Relaxed structures: P21/c Pd7Se2(001) on Fm-3m Au(110)

3 cells of Pd7Se2(001) on 8 of Au(110), with [100] along [1-10]; the film is strained by +4.4% and +2.2% in the plane and −4.0% along its normal. The learned potential PET-MAD placed the film on the substrate, for up to three pairs of terminations. DFT then relaxed up to 6 Å on each side of the interface, with the rest of the substrate held and the rest of the film rigid, and the same atoms of each slab alone.

The interface (64 Au, 63 Pd and 18 Se atoms), relaxed in r2SCAN+rVV10:
145
Lattice="5.8147 0 0 0 16.4465 0 0 0 38.4" pbc="T T F"
Au 1.46 2.052 6.996
Au 4.367 2.052 6.996
Au 1.46 6.164 6.996
Au 4.367 6.164 6.996
Au 1.46 10.275 6.996
Au 4.367 10.275 6.996
Au 1.46 14.387 6.996
Au 4.367 14.387 6.996
Au 0.004 4.108 8.255
Au 2.912 4.108 8.255
Au 0.004 8.22 8.255
Au 2.912 8.22 8.255
Au 0.004 12.331 8.255
Au 2.912 12.331 8.255
Au 0.004 16.443 8.255
Au 2.912 16.443 8.255
Au 1.458 2.054 9.839
Au 4.365 2.054 9.839
Au 1.458 6.166 9.839
Au 4.365 6.166 9.839
Au 1.458 10.278 9.839
Au 4.365 10.278 9.839
Au 1.458 14.389 9.839
Au 4.365 14.389 9.839
Au 0.002 0.001 11.253
Au 2.909 0.001 11.253
Au 0.002 4.112 11.253
Au 2.909 4.112 11.253
Au 0.002 8.224 11.253
Au 2.909 8.224 11.253
Au 0.002 12.336 11.253
Au 2.909 12.336 11.253
Au 4.362 2.024 12.739
Au 1.452 6.139 12.716
Au 4.342 6.144 12.674
Au 1.453 10.29 12.719
Au 4.35 10.282 12.686
Au 1.463 14.438 12.711
Au 4.382 14.441 12.716
Au 1.441 2.009 12.766
Au 5.789 8.231 14.07
Au 2.943 12.341 14.112
Au 0.033 12.358 14.146
Au 2.926 0.058 14.237
Au 2.861 4.03 14.158
Au 5.813 4.024 14.167
Au 2.852 8.254 14.203
Au 0.028 0.031 14.314
Au 4.307 6.172 15.439
Au 1.438 6.193 15.547
Au 4.356 10.287 15.526
Au 1.609 14.38 15.562
Au 4.431 14.357 15.591
Au 4.314 2.057 15.702
Au 1.422 10.367 15.653
Au 1.38 1.924 15.991
Au 5.789 8.277 16.84
Au 2.879 4.155 17.014
Au 5.744 4.191 17.012
Au 3.07 12.3 16.98
Au 0.219 12.53 17.092
Au 3.049 16.329 17.146
Au 2.797 8.606 17.317
Au 0.137 15.758 17.384
Pd 4.335 6.366 18.12
Pd 5.388 1.762 18.259
Pd 1.315 6.245 18.298
Pd 4.776 10.473 18.255
Pd 1.781 11.106 19.228
Pd 1.459 3.607 19.295
Pd 0.668 8.66 19.407
Se 3.122 13.171 19.421
Pd 0.641 13.874 19.41
Se 3.252 1.837 19.487
Pd 4.139 15.345 19.547
Pd 1.598 0.068 19.588
Pd 4.378 4.029 19.755
Pd 3.648 8.761 19.952
Se 2.944 6.404 20.073
Pd 4.798 11.844 20.607
Pd 5.309 6.51 20.773
Pd 5.077 1.024 20.934
Se 0.393 10.018 21.443
Se 0.423 4.306 21.537
Se 0.478 15.308 21.547
Pd 2.017 2.245 21.601
Pd 2.075 13.233 21.644
Pd 1.796 7.766 21.723
Pd 2.81 10.493 22.035
Pd 2.891 4.997 22.113
Pd 2.899 16 22.085
Pd 4.69 13.83 22.646
Pd 4.677 2.925 22.745
Pd 4.728 8.449 22.659
Pd 0.463 0.582 23.417
Pd 0.435 6.001 23.407
Pd 0.437 11.57 23.379
Se 2.97 1.437 23.844
Se 2.97 6.919 23.844
Se 2.97 12.401 23.844
Pd 1.457 3.43 24.079
Pd 1.457 8.913 24.079
Pd 1.457 14.395 24.079
Pd 4.103 4.83 24.61
Pd 4.103 10.312 24.61
Pd 4.103 15.794 24.61
Pd 4.843 2.097 25.426
Pd 4.843 7.579 25.426
Pd 4.843 13.061 25.426
Pd 1.677 0.718 25.952
Pd 1.677 6.201 25.952
Pd 1.677 11.683 25.952
Se 0.174 4.178 26.185
Se 0.174 9.66 26.185
Se 0.174 15.142 26.185
Pd 2.653 3.239 26.706
Pd 2.653 8.721 26.706
Pd 2.653 14.203 26.706
Pd 4.079 0.083 27.405
Pd 4.079 5.565 27.405
Pd 4.079 11.047 27.405
Pd 0.275 2.276 27.812
Pd 0.275 7.758 27.812
Pd 0.275 13.241 27.812
Pd 1.007 5.07 28.267
Pd 1.007 10.553 28.267
Pd 1.007 16.035 28.267
Se 3.681 2.127 28.709
Se 3.681 7.609 28.709
Se 3.681 13.091 28.709
Pd 4.791 3.952 29.877
Pd 4.791 9.434 29.877
Pd 4.791 14.917 29.877
Pd 1.845 3.075 30.019
Pd 1.845 8.557 30.019
Pd 1.845 14.04 30.019
Pd 2.699 0.355 30.132
Pd 2.699 5.837 30.132
Pd 2.699 11.319 30.132
Pd 5.542 1.173 30.232
Pd 5.542 6.655 30.232
Pd 5.542 12.137 30.232
Se 0.798 4.814 31.362
Se 0.798 10.296 31.362
Se 0.798 15.778 31.362

The strained slab of P21/c Pd7Se2(001) alone (63 Pd and 18 Se atoms), relaxed in r2SCAN+rVV10:
81
Lattice="5.8147 0 0 0 16.4465 0 0 0 26.88" pbc="T T F"
Pd 5.304 0.269 6.967
Pd 5.301 5.755 6.966
Pd 5.302 11.237 6.966
Se 3.383 1.737 7.377
Se 3.378 7.221 7.377
Se 3.379 12.703 7.379
Pd 0.841 2.794 7.903
Pd 0.842 8.275 7.899
Pd 0.842 13.758 7.901
Pd 1.849 0.146 8.34
Pd 1.848 5.627 8.34
Pd 1.847 11.108 8.34
Pd 4.017 3.786 8.545
Pd 4.02 9.269 8.545
Pd 4.02 14.752 8.546
Pd 4.691 1.025 9.422
Pd 4.688 6.507 9.422
Pd 4.69 11.989 9.422
Se 0.317 4.395 9.834
Se 0.319 9.874 9.836
Se 0.32 15.358 9.836
Pd 2.067 2.32 10.234
Pd 2.064 7.803 10.233
Pd 2.066 13.284 10.234
Pd 2.846 5.015 10.811
Pd 2.848 10.497 10.811
Pd 2.847 15.979 10.811
Pd 4.753 2.948 11.305
Pd 4.752 8.429 11.306
Pd 4.754 13.912 11.306
Pd 0.391 0.536 11.795
Pd 0.39 6.018 11.794
Pd 0.391 11.5 11.795
Se 2.965 1.462 12.407
Se 2.965 6.944 12.407
Se 2.965 12.426 12.407
Pd 1.452 3.455 12.642
Pd 1.452 8.938 12.642
Pd 1.452 14.42 12.642
Pd 4.098 4.855 13.173
Pd 4.098 10.337 13.173
Pd 4.098 15.819 13.173
Pd 4.838 2.122 13.989
Pd 4.838 7.604 13.989
Pd 4.838 13.086 13.989
Pd 1.672 0.744 14.515
Pd 1.672 6.226 14.515
Pd 1.672 11.708 14.515
Se 0.169 4.203 14.748
Se 0.169 9.685 14.748
Se 0.169 15.167 14.748
Pd 2.648 3.264 15.27
Pd 2.648 8.746 15.27
Pd 2.648 14.228 15.27
Pd 4.074 0.108 15.969
Pd 4.074 5.59 15.969
Pd 4.074 11.072 15.969
Pd 0.27 2.301 16.375
Pd 0.27 7.783 16.375
Pd 0.27 13.266 16.375
Pd 1.002 5.095 16.831
Pd 1.002 10.578 16.831
Pd 1.002 16.06 16.831
Se 3.676 2.152 17.273
Se 3.676 7.634 17.273
Se 3.676 13.116 17.273
Pd 4.786 3.978 18.44
Pd 4.786 9.46 18.44
Pd 4.786 14.942 18.44
Pd 1.839 3.1 18.582
Pd 1.839 8.582 18.582
Pd 1.839 14.065 18.582
Pd 2.694 0.38 18.695
Pd 2.694 5.862 18.695
Pd 2.694 11.344 18.695
Pd 5.537 1.198 18.795
Pd 5.537 6.68 18.795
Pd 5.537 12.162 18.795
Se 0.793 4.839 19.926
Se 0.793 10.321 19.926
Se 0.793 15.803 19.926

The interface (64 Au, 63 Pd and 18 Se atoms), relaxed in r2SCAN+rVV10:
145
Lattice="5.8147 0 0 0 16.4465 0 0 0 38.4" pbc="T T F"
Au 1.46 2.052 7.111
Au 4.367 2.052 7.111
Au 1.46 6.164 7.111
Au 4.367 6.164 7.111
Au 1.46 10.275 7.111
Au 4.367 10.275 7.111
Au 1.46 14.387 7.111
Au 4.367 14.387 7.111
Au 0.004 4.108 8.37
Au 2.912 4.108 8.37
Au 0.004 8.22 8.37
Au 2.912 8.22 8.37
Au 0.004 12.331 8.37
Au 2.912 12.331 8.37
Au 0.004 16.443 8.37
Au 2.912 16.443 8.37
Au 1.458 2.054 9.954
Au 4.365 2.054 9.954
Au 1.458 6.166 9.954
Au 4.365 6.166 9.954
Au 1.458 10.278 9.954
Au 4.365 10.278 9.954
Au 1.458 14.389 9.954
Au 4.365 14.389 9.954
Au 0.002 0.001 11.368
Au 2.909 0.001 11.368
Au 0.002 4.112 11.368
Au 2.909 4.112 11.368
Au 0.002 8.224 11.368
Au 2.909 8.224 11.368
Au 0.002 12.336 11.368
Au 2.909 12.336 11.368
Au 1.445 2.02 12.831
Au 1.433 6.171 12.79
Au 4.353 6.168 12.766
Au 1.468 14.364 12.842
Au 4.381 2.034 12.864
Au 1.43 10.34 12.858
Au 4.372 10.316 12.853
Au 4.403 14.369 12.89
Au 2.876 4.073 14.223
Au 2.846 8.284 14.192
Au 2.977 16.441 14.238
Au 5.789 4.093 14.271
Au 5.763 8.246 14.284
Au 2.971 12.321 14.312
Au 0.014 16.429 14.335
Au 0.008 12.322 14.419
Au 4.22 6.173 15.537
Au 1.357 6.148 15.599
Au 1.498 2.119 15.707
Au 1.591 14.377 15.682
Au 1.363 10.22 15.769
Au 4.396 2.298 15.913
Au 4.322 10.107 15.864
Au 4.551 14.315 15.979
Au 2.979 0.057 17.017
Au 2.794 8.052 16.994
Au 2.825 12.17 17.133
Au 5.782 0.271 17.164
Au 2.792 4.315 17.182
Au 5.591 4.666 17.329
Au 5.614 7.741 17.356
Au 5.6 11.916 17.499
Pd 0.648 14.361 18.241
Pd 0.971 2.593 18.381
Pd 1.184 9.724 18.519
Pd 1.544 6.092 18.942
Se 3.002 14.207 19.107
Pd 1.722 0.19 19.426
Se 3.129 2.403 19.505
Pd 4.125 10.461 19.475
Pd 4.17 4.758 19.646
Se 2.965 8.112 19.553
Pd 1.68 12.106 19.603
Pd 4.547 16.086 19.618
Pd 5.343 7.927 20.155
Pd 4.923 13.25 20.259
Pd 5.29 2.267 20.6
Pd 1.8 3.854 20.994
Se 0.181 5.706 21.127
Pd 1.752 9.371 21.216
Se 0.048 11.174 21.221
Pd 1.827 14.487 21.214
Se 0.371 0.119 21.504
Pd 3.008 6.575 21.614
Pd 2.958 1.118 21.743
Pd 3.021 11.91 21.856
Pd 4.514 9.516 22.334
Pd 4.472 15.076 22.341
Pd 4.54 4.193 22.388
Pd 0.485 7.294 22.981
Pd 0.442 12.762 23.034
Pd 0.512 1.95 23.132
Se 2.966 2.733 23.608
Se 2.906 8.141 23.577
Se 2.919 13.641 23.587
Pd 1.451 4.687 23.739
Pd 1.451 10.169 23.739
Pd 1.451 15.651 23.739
Pd 4.097 0.605 24.27
Pd 4.097 6.087 24.27
Pd 4.097 11.569 24.27
Pd 4.837 3.353 25.086
Pd 4.837 8.836 25.086
Pd 4.837 14.318 25.086
Pd 1.672 1.975 25.613
Pd 1.672 7.457 25.613
Pd 1.672 12.939 25.613
Se 0.168 5.434 25.845
Se 0.168 10.916 25.845
Se 0.168 16.398 25.845
Pd 2.623 4.655 26.269
Pd 2.623 10.137 26.269
Pd 2.623 15.619 26.269
Pd 4.195 1.462 26.922
Pd 4.195 6.944 26.922
Pd 4.195 12.426 26.922
Pd 0.281 3.519 27.481
Pd 0.281 9.001 27.481
Pd 0.281 14.483 27.481
Pd 0.967 0.784 28.078
Pd 0.967 6.266 28.078
Pd 0.967 11.748 28.078
Se 2.727 2.943 28.241
Se 2.727 8.426 28.241
Se 2.727 13.908 28.241
Pd 4.097 4.975 28.73
Pd 4.097 10.457 28.73
Pd 4.097 15.939 28.73
Pd 4.763 2.294 29.646
Pd 4.763 7.777 29.646
Pd 4.763 13.259 29.646
Pd 1.326 3.911 30.011
Pd 1.326 9.393 30.011
Pd 1.326 14.875 30.011
Pd 2.298 1.218 30.378
Pd 2.298 6.7 30.378
Pd 2.298 12.182 30.378
Se 5.722 0.304 30.655
Se 5.722 5.786 30.655
Se 5.722 11.268 30.655
Pd 3.784 4.374 31.262
Pd 3.784 9.856 31.262
Pd 3.784 15.338 31.262

The strained slab of P21/c Pd7Se2(001) alone (63 Pd and 18 Se atoms), relaxed in r2SCAN+rVV10:
81
Lattice="5.8147 0 0 0 16.4465 0 0 0 26.88" pbc="T T F"
Se 2.331 3.385 6.991
Se 2.331 8.867 6.992
Se 2.331 14.349 6.991
Pd 3.441 5.207 8.107
Pd 3.442 10.69 8.108
Pd 3.442 16.172 8.107
Pd 1.363 1.572 8.329
Pd 0.447 4.279 8.292
Pd 1.363 7.054 8.33
Pd 0.448 9.761 8.293
Pd 1.364 12.536 8.329
Pd 0.448 15.243 8.293
Pd 4.136 2.491 8.457
Pd 4.136 7.973 8.457
Pd 4.137 13.455 8.457
Se 5.31 0.691 9.575
Se 5.31 6.173 9.575
Se 5.311 11.656 9.576
Pd 2.225 3.575 10.1
Pd 2.226 9.057 10.1
Pd 2.227 14.54 10.1
Pd 2.873 0.781 10.545
Pd 2.873 6.263 10.545
Pd 2.873 11.745 10.545
Pd 4.925 4.146 10.926
Pd 4.925 9.629 10.926
Pd 4.925 15.111 10.926
Pd 0.493 1.762 11.586
Pd 0.493 7.244 11.586
Pd 0.494 12.726 11.587
Se 3.032 2.715 12.206
Se 3.032 8.197 12.207
Se 3.032 13.679 12.207
Pd 1.494 4.697 12.377
Pd 1.494 10.18 12.377
Pd 1.494 15.662 12.377
Pd 4.14 0.615 12.908
Pd 4.14 6.097 12.908
Pd 4.14 11.579 12.908
Pd 4.88 3.364 13.724
Pd 4.88 8.846 13.724
Pd 4.88 14.328 13.724
Pd 1.714 1.985 14.25
Pd 1.714 7.468 14.25
Pd 1.714 12.95 14.25
Se 0.211 5.444 14.483
Se 0.211 10.927 14.483
Se 0.211 16.409 14.483
Pd 2.666 4.665 14.907
Pd 2.666 10.147 14.907
Pd 2.666 15.629 14.907
Pd 4.237 1.472 15.56
Pd 4.237 6.954 15.56
Pd 4.237 12.436 15.56
Pd 0.323 3.529 16.119
Pd 0.323 9.011 16.119
Pd 0.323 14.494 16.119
Pd 1.01 0.794 16.715
Pd 1.01 6.277 16.715
Pd 1.01 11.759 16.715
Se 2.769 2.954 16.879
Se 2.769 8.436 16.879
Se 2.769 13.918 16.879
Pd 4.139 4.985 17.368
Pd 4.139 10.467 17.368
Pd 4.139 15.95 17.368
Pd 4.805 2.305 18.284
Pd 4.805 7.787 18.284
Pd 4.805 13.269 18.284
Pd 1.369 3.921 18.648
Pd 1.369 9.403 18.648
Pd 1.369 14.885 18.648
Pd 2.341 1.228 19.016
Pd 2.341 6.71 19.016
Pd 2.341 12.192 19.016
Se 5.765 0.314 19.293
Se 5.765 5.796 19.293
Se 5.765 11.279 19.293
Pd 3.827 4.385 19.9
Pd 3.827 9.867 19.9
Pd 3.827 15.349 19.9
